Relaxed structures: Im-3m Li(110) on P63/mcm Ti5Si3(0001)

11 cells of Li(110) on 2 of Ti5Si3(0001), with [3-3-1] along [11-20]; the film is strained by +4.4% and −2.1% in the plane and −1.8% along its normal. The learned potential PET-MAD placed the film on the substrate, for up to three pairs of terminations. DFT then relaxed up to 6 Å on each side of the interface, with the rest of the substrate held and the rest of the film rigid, and the same atoms of each slab alone.

The interface (Li55Si30Ti50), relaxed in r2SCAN+rVV10:
135
Lattice="7.44 0 0 0 12.8864 0 0 0 35.84" pbc="T T F"
Si 2.897 0.001 6.839
Si 5.994 2.507 6.841
Si 2.274 3.939 6.841
Si 6.617 6.444 6.839
Si 2.273 8.951 6.841
Si 5.994 10.382 6.841
Ti 5.627 0.003 6.94
Ti 0.911 1.574 6.936
Ti 4.629 4.874 6.939
Ti 1.907 6.446 6.94
Ti 4.631 8.018 6.936
Ti 0.909 11.318 6.939
Ti 3.72 2.148 7.905
Ti 7.439 4.296 7.905
Ti 0 8.591 7.905
Ti 3.719 10.739 7.905
Si 4.505 0 9.323
Si 1.468 2.542 9.321
Si 5.188 3.9 9.323
Si 0.785 6.443 9.323
Si 5.188 8.985 9.321
Si 1.468 10.343 9.323
Ti 6.518 1.597 9.36
Ti 2.799 4.844 9.361
Ti 5.565 6.442 9.358
Ti 2.797 8.041 9.36
Ti 6.519 11.288 9.361
Ti 1.845 12.885 9.358
Ti 3.72 2.148 10.593
Ti 0 4.295 10.593
Ti 0 8.591 10.593
Ti 3.72 10.738 10.593
Si 2.918 0 11.873
Ti 5.58 0 11.873
Ti 0.93 1.611 11.873
Si 5.981 2.527 11.873
Si 2.261 3.916 11.873
Ti 4.65 4.832 11.873
Ti 1.86 6.443 11.873
Si 6.638 6.443 11.873
Ti 4.65 8.054 11.873
Si 2.261 8.97 11.873
Si 5.981 10.36 11.873
Ti 0.93 11.275 11.873
Ti 0.003 4.294 13.15
Ti 0 8.59 13.146
Ti 3.719 10.739 13.148
Ti 3.72 2.148 13.152
Si 4.526 0 14.398
Ti 6.515 1.602 14.433
Si 1.467 2.531 14.418
Si 5.186 3.908 14.414
Ti 2.797 4.838 14.429
Si 0.805 6.442 14.405
Ti 5.589 6.445 14.428
Ti 2.795 8.049 14.429
Si 5.185 8.985 14.425
Si 1.461 10.354 14.401
Ti 6.514 11.285 14.414
Ti 1.875 12.884 14.444
Ti 3.726 2.13 15.74
Ti 0.005 4.301 15.735
Ti 0.017 8.58 15.729
Ti 3.693 10.754 15.733
Ti 4.634 8.034 16.833
Ti 0.907 11.29 16.84
Ti 5.573 12.879 16.843
Ti 0.933 1.606 16.858
Ti 4.649 4.846 16.853
Ti 1.867 6.444 16.851
Si 5.965 10.335 16.969
Si 5.988 2.542 17.086
Si 2.264 3.905 17.071
Si 6.655 6.448 17.078
Si 2.237 8.994 17.115
Si 2.926 12.874 17.158
Ti 3.739 2.193 18.286
Ti 0.027 4.303 18.281
Ti 7.36 8.615 18.293
Ti 3.799 10.668 18.299
Li 1.392 12.817 19.234
Li 6.523 1.292 19.308
Li 2.972 5.04 19.304
Li 5.319 6.513 19.259
Li 2.971 7.881 19.291
Li 6.445 11.397 19.31
Li 3.915 0.022 19.913
Li 1.547 10.118 19.936
Li 1.558 2.674 20.003
Li 5.43 3.759 20.013
Li 0.603 6.442 19.998
Li 5.566 9.032 20.838
Li 3.857 3.002 21.95
Li 3.369 10.535 21.908
Li 6.979 2.324 22.048
Li 1.384 4.638 22.012
Li 6.087 5.651 22.038
Li 3.417 6.882 21.95
Li 0.723 8.266 21.999
Li 0.171 11.411 21.997
Li 5.243 0.04 22.076
Li 2.075 0.716 22.053
Li 7.295 0.443 24.434
Li 4.59 1.614 24.434
Li 1.885 2.785 24.434
Li 6.619 3.957 24.434
Li 3.914 5.129 24.434
Li 1.208 6.3 24.434
Li 5.943 7.471 24.434
Li 3.237 8.643 24.434
Li 0.532 9.815 24.434
Li 5.266 10.986 24.434
Li 2.561 12.157 24.434
Li 2.22 1.029 26.817
Li 6.955 2.2 26.817
Li 4.249 3.372 26.817
Li 1.544 4.543 26.817
Li 6.279 5.715 26.817
Li 3.573 6.886 26.817
Li 0.868 8.058 26.817
Li 5.602 9.229 26.817
Li 2.897 10.401 26.817
Li 0.191 11.572 26.817
Li 4.926 12.744 26.817
Li 7.286 0.443 29.147
Li 4.581 1.615 29.147
Li 1.875 2.786 29.147
Li 6.61 3.958 29.147
Li 3.905 5.129 29.147
Li 1.199 6.301 29.147
Li 5.934 7.472 29.147
Li 3.228 8.644 29.147
Li 0.523 9.815 29.147
Li 5.257 10.987 29.147
Li 2.552 12.158 29.147

The strained slab of Im-3m Li(110) alone (Li55), relaxed in r2SCAN+rVV10:
55
Lattice="7.44 0 0 0 12.8864 0 0 0 23.04" pbc="T T F"
Li 7.296 0.428 6.81
Li 4.591 1.599 6.81
Li 1.886 2.771 6.81
Li 6.62 3.942 6.81
Li 3.915 5.114 6.81
Li 1.209 6.285 6.81
Li 5.944 7.457 6.81
Li 3.238 8.628 6.81
Li 0.533 9.8 6.81
Li 5.267 10.971 6.81
Li 2.562 12.143 6.81
Li 2.231 1.013 9.139
Li 6.965 2.184 9.139
Li 4.26 3.356 9.139
Li 1.554 4.527 9.139
Li 6.289 5.699 9.139
Li 3.583 6.87 9.139
Li 0.878 8.042 9.139
Li 5.612 9.213 9.139
Li 2.907 10.385 9.139
Li 0.202 11.556 9.139
Li 4.936 12.728 9.139
Li 7.307 0.426 11.517
Li 4.601 1.598 11.517
Li 1.896 2.769 11.517
Li 6.63 3.941 11.517
Li 3.925 5.112 11.517
Li 1.219 6.284 11.517
Li 5.954 7.455 11.517
Li 3.248 8.627 11.517
Li 0.543 9.798 11.517
Li 5.278 10.97 11.517
Li 2.572 12.141 11.517
Li 2.232 1.012 13.899
Li 6.966 2.184 13.899
Li 4.261 3.355 13.899
Li 1.555 4.527 13.899
Li 6.29 5.698 13.899
Li 3.584 6.87 13.899
Li 0.879 8.041 13.899
Li 5.613 9.213 13.899
Li 2.908 10.384 13.899
Li 0.203 11.556 13.899
Li 4.937 12.727 13.899
Li 7.298 0.427 16.23
Li 4.592 1.598 16.23
Li 1.887 2.77 16.23
Li 6.621 3.941 16.23
Li 3.916 5.113 16.23
Li 1.21 6.284 16.23
Li 5.945 7.456 16.23
Li 3.24 8.627 16.23
Li 0.534 9.799 16.23
Li 5.269 10.97 16.23
Li 2.563 12.142 16.23

The interface (Li55Si30Ti50), relaxed in r2SCAN+rVV10:
135
Lattice="7.44 0 0 0 12.8864 0 0 0 38.4" pbc="T T F"
Ti 3.716 2.153 7.636
Ti 7.436 8.596 7.636
Si 2.938 0.02 8.789
Si 5.954 2.535 8.789
Si 2.268 3.892 8.794
Si 6.658 6.463 8.789
Si 2.234 8.978 8.789
Si 5.988 10.336 8.794
Ti 5.614 0.019 9.021
Ti 0.928 1.572 9.021
Ti 4.617 4.86 9.022
Ti 1.894 6.462 9.021
Ti 4.648 8.015 9.021
Ti 0.898 11.303 9.022
Ti 7.437 4.296 9.966
Ti 3.717 10.739 9.966
Ti 3.721 2.148 10.118
Ti 0.001 8.591 10.118
Ti 1.859 0.005 11.383
Ti 6.507 1.605 11.383
Si 1.445 2.544 11.408
Si 5.2 3.919 11.408
Ti 2.797 4.831 11.384
Si 0.795 6.422 11.409
Ti 5.579 6.448 11.383
Ti 2.787 8.048 11.383
Si 5.165 8.988 11.408
Si 1.48 10.362 11.408
Ti 6.517 11.274 11.384
Si 4.515 12.866 11.409
Ti 3.719 2.148 12.657
Ti 7.439 4.295 12.66
Ti -0.001 8.591 12.657
Ti 3.719 10.738 12.66
Si 2.918 0 13.933
Ti 5.58 0 13.933
Ti 0.93 1.611 13.933
Si 5.981 2.527 13.933
Si 2.261 3.916 13.933
Ti 4.65 4.832 13.933
Ti 1.86 6.443 13.933
Si 6.638 6.443 13.933
Ti 4.65 8.054 13.933
Si 2.261 8.97 13.933
Si 5.981 10.36 13.933
Ti 0.93 11.275 13.933
Ti 3.719 2.156 15.217
Ti 0.006 4.3 15.22
Ti 0.002 8.581 15.22
Ti 3.72 10.734 15.195
Si 4.507 12.878 16.442
Ti 1.864 -0.001 16.487
Ti 6.509 1.601 16.498
Si 1.452 2.541 16.478
Si 5.211 3.906 16.489
Ti 2.799 4.818 16.529
Si 0.816 6.423 16.477
Ti 5.611 6.44 16.531
Ti 2.794 8.057 16.505
Si 5.179 8.986 16.477
Si 1.46 10.358 16.454
Ti 6.508 11.289 16.462
Ti 3.716 2.141 17.788
Ti 0.016 8.572 17.783
Ti 3.687 10.735 17.81
Ti 0.026 4.308 17.938
Ti 5.602 0.01 18.831
Ti 0.946 1.553 18.895
Ti 4.627 4.856 18.867
Ti 1.922 6.484 18.883
Ti 4.643 8.03 18.881
Ti 0.869 11.294 18.887
Si 5.95 10.341 18.974
Si 5.972 2.524 19.06
Si 2.946 12.866 19.063
Si 2.277 3.889 19.184
Si 6.67 6.443 19.181
Si 2.237 9.041 19.172
Ti 7.357 8.653 20.331
Ti 3.783 2.079 20.377
Li 3.933 10.807 20.571
Li 6.202 4.017 21.096
Li 1.716 0.062 21.346
Li 6.595 1.19 21.278
Li 3.308 5.048 21.35
Li 2.904 7.875 21.34
Li 6.566 11.394 21.253
Li 0.639 5.98 21.435
Li 5.357 6.761 21.38
Li 1.336 3.081 21.495
Li 1.625 10.206 21.778
Li 5.559 9.205 23.127
Li 4.659 0.054 23.184
Li 4.207 3.359 23.452
Li 0.711 8.075 23.63
Li 2.115 1.271 23.805
Li 6.174 5.611 23.843
Li 6.877 2.347 23.854
Li 1.521 4.648 23.944
Li 3.508 6.975 23.912
Li 0.135 11.72 23.867
Li 3.08 10.522 24.007
Li 7.273 0.547 26.235
Li 4.568 1.719 26.235
Li 1.862 2.89 26.235
Li 6.597 4.061 26.235
Li 3.891 5.233 26.235
Li 1.186 6.405 26.235
Li 5.92 7.576 26.235
Li 3.215 8.748 26.235
Li 0.509 9.919 26.235
Li 5.244 11.09 26.235
Li 2.539 12.262 26.235
Li 2.198 1.133 28.618
Li 6.933 2.305 28.618
Li 4.227 3.476 28.618
Li 1.522 4.648 28.618
Li 6.256 5.819 28.618
Li 3.551 6.991 28.618
Li 0.845 8.162 28.618
Li 5.58 9.334 28.618
Li 2.874 10.505 28.618
Li 0.169 11.677 28.618
Li 4.903 12.848 28.618
Li 7.264 0.548 30.948
Li 4.559 1.719 30.948
Li 1.853 2.891 30.948
Li 6.588 4.062 30.948
Li 3.882 5.234 30.948
Li 1.177 6.405 30.948
Li 5.911 7.577 30.948
Li 3.206 8.748 30.948
Li 0.5 9.92 30.948
Li 5.235 11.091 30.948
Li 2.53 12.263 30.948

The interface (Li55Si30Ti50), relaxed in r2SCAN+rVV10:
135
Lattice="7.44 0 0 0 12.8864 0 0 0 36" pbc="T T F"
Ti 3.717 2.154 6.513
Ti 7.436 4.294 6.513
Ti 7.437 8.597 6.513
Ti 3.716 10.737 6.513
Si 2.938 0.001 7.687
Si 5.97 2.546 7.693
Si 2.251 3.902 7.69
Si 6.658 6.444 7.687
Si 2.25 8.989 7.693
Si 5.971 10.345 7.69
Ti 5.593 0.002 7.932
Ti 0.925 1.598 7.932
Ti 4.643 4.849 7.932
Ti 1.873 6.446 7.932
Ti 4.645 8.041 7.932
Ti 0.922 11.292 7.932
Ti 3.72 2.147 9.01
Ti -0.001 4.296 9.01
Ti 0 8.59 9.01
Ti 3.719 10.739 9.01
Ti 6.512 1.607 10.312
Ti 2.793 4.834 10.312
Ti 5.579 6.441 10.311
Ti 2.792 8.05 10.312
Ti 6.513 11.277 10.312
Ti 1.859 12.885 10.311
Si 4.521 -0.001 10.353
Si 1.461 2.529 10.351
Si 5.181 3.912 10.352
Si 0.801 6.442 10.353
Si 5.181 8.973 10.351
Si 1.461 10.355 10.352
Ti 3.72 2.148 11.589
Ti 7.439 4.295 11.588
Ti 0 8.591 11.589
Ti 3.719 10.738 11.588
Si 2.918 0 12.867
Ti 5.58 0 12.867
Ti 0.93 1.611 12.867
Si 5.981 2.527 12.867
Si 2.261 3.916 12.867
Ti 4.65 4.832 12.867
Ti 1.86 6.443 12.867
Si 6.638 6.443 12.867
Ti 4.65 8.054 12.867
Si 2.261 8.97 12.867
Si 5.981 10.36 12.867
Ti 0.93 11.275 12.867
Ti 3.729 2.144 14.142
Ti 7.437 4.299 14.133
Ti 0.002 8.592 14.143
Ti 3.724 10.74 14.164
Ti 6.512 1.595 15.411
Si 1.465 2.543 15.38
Si 5.193 3.895 15.426
Ti 2.798 4.84 15.442
Si 0.791 6.443 15.389
Ti 5.589 6.441 15.415
Ti 2.786 8.053 15.447
Si 5.182 8.988 15.417
Si 1.476 10.344 15.412
Si 4.505 12.878 15.422
Ti 1.872 0.002 15.453
Ti 6.508 11.266 15.456
Ti 3.695 2.151 16.766
Ti 0.03 4.301 16.76
Ti 0.003 8.583 16.779
Ti 3.718 10.741 16.903
Ti 5.647 0.028 17.795
Ti 0.888 1.625 17.774
Ti 4.622 4.862 17.823
Ti 1.859 6.408 17.788
Ti 4.634 7.974 17.775
Ti 0.914 11.315 17.776
Si 5.961 2.572 17.91
Si 2.895 0.03 18.022
Si 2.254 3.907 18.031
Si 6.653 6.424 17.953
Si 2.265 8.925 18.024
Si 6.006 10.362 18.022
Li 3.703 2.219 19.468
Li 0.029 4.295 19.512
Li 0.041 8.484 19.554
Li 5.533 6.344 20.239
Li 2.899 7.462 20.2
Li 4.841 9.559 20.188
Li 2.196 10.36 20.17
Li 4.089 12.355 20.234
Li 1.459 0.469 20.278
Li 6.323 1.745 20.292
Li 6.834 11.616 20.252
Li 2.889 4.682 20.563
Li 0.523 6.247 22.302
Li 0.96 2.775 22.399
Li 5.439 3.984 22.375
Li 3.633 1.435 22.505
Li 6.984 9.609 22.482
Li 6.341 0.299 22.694
Li 4.859 7.441 22.669
Li 2.297 8.791 22.664
Li 4.354 10.938 22.734
Li 1.582 11.922 22.693
Li 1.259 0.953 25.018
Li 5.994 2.124 25.018
Li 3.288 3.295 25.018
Li 0.583 4.467 25.018
Li 5.317 5.638 25.018
Li 2.612 6.81 25.018
Li 7.346 7.981 25.018
Li 4.641 9.153 25.018
Li 1.936 10.324 25.018
Li 6.67 11.496 25.018
Li 3.965 12.667 25.018
Li 6.33 0.367 27.401
Li 3.624 1.539 27.401
Li 0.919 2.71 27.401
Li 5.653 3.882 27.401
Li 2.948 5.053 27.401
Li 0.242 6.225 27.401
Li 4.977 7.396 27.401
Li 2.271 8.568 27.401
Li 7.006 9.739 27.401
Li 4.301 10.911 27.401
Li 1.595 12.082 27.401
Li 1.25 0.953 29.731
Li 5.985 2.125 29.731
Li 3.279 3.296 29.731
Li 0.574 4.468 29.731
Li 5.308 5.639 29.731
Li 2.603 6.811 29.731
Li 7.337 7.982 29.731
Li 4.632 9.154 29.731
Li 1.927 10.325 29.731
Li 6.661 11.497 29.731
Li 3.956 12.668 29.731
